Relaxed surfaces of TaNb2Si2 (P4/mbm)

Miller indices refer to the conventional cell with roughly a = 6.7 Å, c = 3.5 Å. A slab's termination, or an adsorbate's site, needn't be the most stable one. Unless it was free, the lattice is the bulk crystal's, which may come from another functional.

A (211) slab (40 Nb, 40 Si and 20 Ta atoms), relaxed in r2SCAN:
100
Lattice="9.6965 0 0 -4.6449 14.2695 0 0 0 26.2908" pbc="T T F"
Ta 0.249 0.107 7.793
Si 3.069 2.952 8.232
Si 6.756 6.562 8.177
Si 5.605 10.055 8.233
Si -0.387 13.652 8.162
Nb -0.402 6.095 8.429
Nb 2.196 13.279 8.403
Si 7.828 1.461 8.469
Si 4.446 12.083 8.573
Ta 7.449 4.047 8.729
Si 1.944 4.963 8.698
Nb 4.601 5.125 8.697
Si 0.719 8.543 8.667
Ta 0.285 11.154 8.706
Nb -2.614 12.314 8.706
Nb 0.376 2.761 8.819
Nb 2.926 9.959 8.801
Nb 5.238 1.75 9.089
Nb -1.924 8.887 9.105
Ta 2.509 0.806 9.642
Ta 5.086 7.954 9.7
Nb 2.27 7 10.416
Nb 4.803 14.105 10.447
Si 6.814 0.273 10.578
Si 5.643 3.795 10.6
Si -0.358 7.393 10.593
Si -1.535 10.939 10.584
Ta 0.211 4.789 10.811
Ta 2.741 11.924 10.805
Nb -0.043 13.146 10.839
Nb 2.985 3.614 10.929
Nb 7.095 6.039 10.858
Nb 5.493 10.741 10.934
Si 0.818 2.207 11.182
Si 4.456 5.825 11.157
Si 3.341 9.337 11.154
Si -2.702 12.952 11.18
Nb 7.831 2.603 11.28
Nb 0.65 9.728 11.28
Ta 5.043 1.647 11.988
Ta -2.128 8.782 11.992
Nb 2.278 0.689 12.766
Si 8.167 4.622 12.84
Nb 4.793 7.813 12.769
Si 0.996 11.75 12.849
Si 9.311 1.04 12.878
Si 2.141 8.169 12.853
Ta 2.729 5.623 13.145
Nb -0.058 6.826 13.107
Ta 5.255 12.758 13.145
Nb 2.458 13.959 13.097
Nb 5.516 4.419 13.184
Nb -1.644 11.557 13.193
Si 3.317 3.077 13.438
Si 5.844 10.206 13.413
Si -0.183 13.765 13.441
Nb 0.666 3.433 13.522
Si 6.988 6.624 13.451
Nb 3.18 10.557 13.525
Ta 7.587 2.464 14.299
Ta 0.415 9.599 14.303
Nb 4.809 1.518 15.011
Nb -2.372 8.642 15.011
Si 2.118 1.909 15.137
Si 1.002 5.421 15.134
Si 4.64 9.039 15.109
Si 3.515 12.563 15.111
Nb -0.034 0.505 15.357
Nb -1.637 5.207 15.433
Nb 2.473 7.632 15.362
Ta 5.248 6.457 15.479
Nb 0.856 12.369 15.452
Ta -1.927 13.591 15.486
Si 6.993 0.307 15.707
Si 5.817 3.853 15.698
Si -0.184 7.45 15.691
Si -1.356 10.973 15.712
Nb 5.707 11.41 15.844
Nb 3.188 4.246 15.875
Ta 0.373 3.291 16.591
Ta 2.949 10.44 16.649
Nb 7.382 2.359 17.185
Nb 0.221 9.495 17.202
Nb 2.533 1.287 17.49
Nb 5.082 8.485 17.472
Ta 5.174 0.092 17.585
Si 4.739 2.703 17.624
Nb 0.858 6.121 17.593
Si 3.515 6.282 17.592
Ta -1.991 7.199 17.561
Nb 3.428 13.201 17.585
Si -3.632 13.432 17.718
Si -2.369 9.785 17.822
Nb 5.861 5.151 17.862
Nb -1.382 12.236 17.888
Si -0.146 1.19 18.058
Si -1.298 4.683 18.114
Si 2.389 8.293 18.059
Si 1.2 11.864 18.129
Ta 5.209 11.139 18.498

A (211) slab (20 Nb, 20 Si and 10 Ta atoms), relaxed in r2SCAN with the first 17 atoms held:
50
Lattice="7.5687 0 0 -3.2359 9.1406 0 0 0 25.5438" pbc="T T F"
Ta 2.715 6.32 11.259
Nb 4.548 4.013 12.006
Si 5.091 1.39 12.13
Si -1.12 8.27 12.108
Ta -0.261 2.803 12.398
Nb -0.046 5.835 12.435
Nb 3.857 8.912 12.361
Si 1.956 4.216 12.667
Si 4.932 6.477 12.689
Nb 2.5 1.593 12.79
Ta 1.097 8.427 13.537
Nb 2.93 6.12 14.285
Si 0.498 1.236 14.386
Si 3.473 3.497 14.408
Nb 5.475 1.878 14.64
Ta 5.69 4.91 14.677
Nb -1.664 7.941 14.714
Si 5.079 6.288 7.426
Si 2.159 4.009 7.489
Nb -2.89 8.828 7.685
Si 1.994 9.062 7.923
Si 0.619 2.282 7.951
Nb -0.413 4.743 7.951
Ta -0.343 7.787 7.967
Nb 3.151 1.531 8.064
Nb 2.556 6.457 8.366
Ta 4.324 4.239 8.941
Nb 6.168 1.905 9.68
Si 3.435 8.439 9.846
Si 0.488 6.16 9.854
Ta 1.367 0.709 10.081
Nb -2.102 6.788 10.107
Nb 1.556 3.717 10.177
Si 3.601 2.136 10.412
Si -1.027 4.361 10.406
Nb 0.896 8.612 10.536
Si 0.391 6.311 14.957
Si 3.317 8.591 14.97
Nb 0.872 3.689 15.101
Ta 2.686 1.413 15.915
Nb 1.251 8.273 16.461
Nb 3.827 4.075 16.758
Ta 4.136 6.965 16.843
Nb -0.082 0.929 16.854
Si -1.184 3.349 16.935
Si 1.836 5.742 17.095
Nb -0.8 5.864 17.125
Si 4.883 1.572 17.342
Si -1.301 8.425 17.387
Ta 1.254 3.301 17.756

A (201) slab (20 Nb, 20 Si and 10 Ta atoms), relaxed in r2SCAN:
50
Lattice="6.7111 0 0 0 9.6965 0 0 0 25.8225" pbc="T T F"
Si 4.243 3.082 7.361
Si 5.824 7.93 7.361
Nb 4.541 0.411 7.9
Nb 5.525 5.259 7.9
Ta 6.671 2.642 8.218
Ta 3.395 7.49 8.218
Si 2.451 1.915 8.373
Si 0.904 6.763 8.373
Nb 2.202 4.538 8.549
Nb 1.153 9.386 8.549
Si 5.907 0.805 9.907
Si 4.16 5.653 9.907
Nb 4.479 2.967 10.158
Nb 5.587 7.816 10.158
Ta 3.361 0.215 10.438
Ta 6.706 5.063 10.438
Nb 1.183 2.268 10.863
Nb 2.173 7.116 10.863
Si 2.499 4.462 11.115
Si 0.856 9.31 11.115
Si 5.871 3.322 12.293
Si 4.196 8.17 12.293
Nb 5.563 0.662 12.546
Nb 4.504 5.51 12.546
Ta 3.356 2.729 12.911
Ta 0 7.577 12.911
Nb 1.148 4.796 13.276
Nb 2.207 9.645 13.276
Si 0.841 2.137 13.529
Si 2.515 6.985 13.529
Si 4.212 0.997 14.708
Si 5.855 5.845 14.708
Nb 5.528 3.191 14.959
Nb 4.538 8.039 14.959
Ta 0.005 0.395 15.384
Ta 3.35 5.244 15.384
Nb 2.232 2.491 15.664
Nb 1.124 7.339 15.664
Si 0.804 4.654 15.916
Si 2.551 9.502 15.916
Nb 4.509 0.92 17.274
Nb 5.558 5.769 17.274
Si 4.26 3.543 17.449
Si 5.807 8.392 17.449
Ta 0.04 2.817 17.605
Ta 3.316 7.665 17.605
Nb 1.186 0.199 17.922
Nb 2.17 5.047 17.922
Si 2.468 2.377 18.462
Si 0.887 7.225 18.462

A (221) slab (24 Nb, 24 Si and 12 Ta atoms), relaxed in r2SCAN:
60
Lattice="9.4909 0 0 4.7455 8.4559 0 0 0 26.6832" pbc="T T F"
Si 7.054 3.596 7.326
Nb 5.502 5.635 7.801
Nb 7.104 1.214 8.276
Si 13.031 7.283 8.267
Si 10.656 7.294 8.368
Ta 4.752 3.206 8.557
Ta 9.389 3.286 8.585
Si 2.303 2.333 8.999
Nb 11.863 4.916 8.974
Si 7.166 6.753 9.32
Nb 0.676 0.275 9.502
Nb 4.073 0.322 9.528
Nb 7.176 4.189 10.032
Ta 9.5 6.003 10.339
Si 5.927 1.826 10.439
Si 8.33 1.799 10.428
Ta 4.73 5.993 10.366
Nb 11.87 7.886 10.787
Si 2.367 1.147 11.326
Nb 4.007 3.236 11.413
Nb 10.237 3.233 11.393
Si 11.849 5.371 11.404
Nb 7.121 7.053 11.989
Ta 9.502 0.446 12.326
Ta 4.734 0.454 12.33
Si 5.924 4.693 12.364
Si 8.331 4.701 12.372
Nb 7.125 2.335 12.757
Nb 4.012 6.138 13.336
Nb 10.224 6.147 13.347
Si 11.865 8.265 13.31
Si 2.371 4.021 13.373
Nb 2.366 1.494 13.926
Si 5.905 7.585 14.312
Si 8.312 7.592 14.319
Ta 4.757 3.375 14.353
Ta 9.479 3.383 14.357
Nb 7.115 5.232 14.694
Nb 5.484 0.593 15.27
Nb 8.745 0.597 15.29
Si 11.878 6.914 15.279
Si 7.124 2.682 15.357
Nb 11.858 4.399 15.896
Si 3.564 2.003 16.244
Si 1.161 2.031 16.255
Ta 4.736 6.282 16.344
Ta 9.506 6.293 16.317
Nb 7.06 8.096 16.651
Nb 5.418 3.507 17.155
Nb 8.815 3.554 17.182
Si 7.07 5.532 17.363
Si 7.188 1.496 17.684
Nb 11.864 7.369 17.71
Ta 9.592 0.543 18.098
Ta 4.739 0.624 18.127
Si 3.58 4.992 18.315
Nb 2.387 2.616 18.407
Si 10.696 5.003 18.416
Nb 8.735 6.65 18.882
Si 2.437 0.233 19.357

A (111) slab (32 Nb, 32 Si and 16 Ta atoms), relaxed in r2SCAN:
80
Lattice="9.4909 0 0 0 11.7924 0 0 0 26.1657" pbc="T T F"
Si 5.934 5.983 7.455
Si 8.303 5.983 7.455
Si 7.118 10.999 8.022
Nb 2.373 2.588 8.086
Si 2.373 5.168 8.074
Nb 7.118 8.289 8.064
Ta 0.065 4.202 8.902
Ta 4.681 4.202 8.902
Nb 0.692 7.054 8.946
Nb 4.054 7.054 8.946
Nb 5.479 1.105 8.993
Nb 8.757 1.105 8.993
Ta 4.797 10.127 9.006
Ta 9.439 10.127 9.006
Si 7.118 3.192 9.125
Si 2.373 9.147 9.1
Nb 7.118 5.736 9.881
Nb 2.373 11.653 9.869
Si 1.169 2.241 10.27
Si 3.577 2.241 10.27
Si 5.922 8.136 10.3
Si 8.315 8.136 10.3
Nb 2.373 4.603 10.74
Nb 7.118 10.488 10.719
Si 2.373 7.231 10.931
Si 7.118 1.348 10.96
Ta 4.75 0.332 11.654
Ta 9.486 0.332 11.654
Nb 5.475 3.296 11.682
Nb 8.762 3.296 11.682
Ta 0.008 6.224 11.656
Ta 4.737 6.224 11.656
Nb 0.733 9.176 11.675
Nb 4.013 9.176 11.675
Si 7.118 5.272 12.381
Si 2.373 11.173 12.362
Nb 2.373 1.975 12.65
Nb 7.118 7.858 12.665
Si 1.171 4.323 13.083
Si 3.574 4.323 13.083
Si 5.917 10.215 13.083
Si 8.32 10.215 13.083
Nb 7.118 0.771 13.516
Nb 2.373 6.681 13.501
Si 7.118 3.365 13.803
Si 2.373 9.266 13.785
Ta 0.005 2.414 14.512
Ta 4.741 2.414 14.512
Nb 5.478 5.363 14.491
Nb 8.758 5.363 14.491
Ta 4.754 8.314 14.51
Ta 9.483 8.314 14.51
Nb 0.729 11.242 14.484
Nb 4.016 11.242 14.484
Si 2.373 1.397 15.205
Si 7.118 7.308 15.235
Nb 2.373 4.05 15.447
Nb 7.118 9.935 15.426
Si 5.914 0.505 15.896
Si 8.322 0.505 15.896
Si 1.176 6.402 15.866
Si 3.569 6.402 15.866
Nb 7.118 2.885 16.297
Nb 2.373 8.802 16.284
Si 2.373 11.346 17.04
Si 7.118 5.391 17.066
Nb 0.734 1.641 17.173
Nb 4.012 1.641 17.173
Ta 0.052 4.411 17.16
Ta 4.694 4.411 17.16
Nb 5.437 7.485 17.22
Nb 8.799 7.485 17.22
Ta 4.81 10.336 17.264
Ta 9.426 10.336 17.264
Nb 7.118 0.158 18.08
Si 2.373 3.539 18.143
Nb 2.373 6.249 18.102
Si 7.118 9.37 18.092
Si 1.188 8.555 18.71
Si 3.557 8.555 18.71
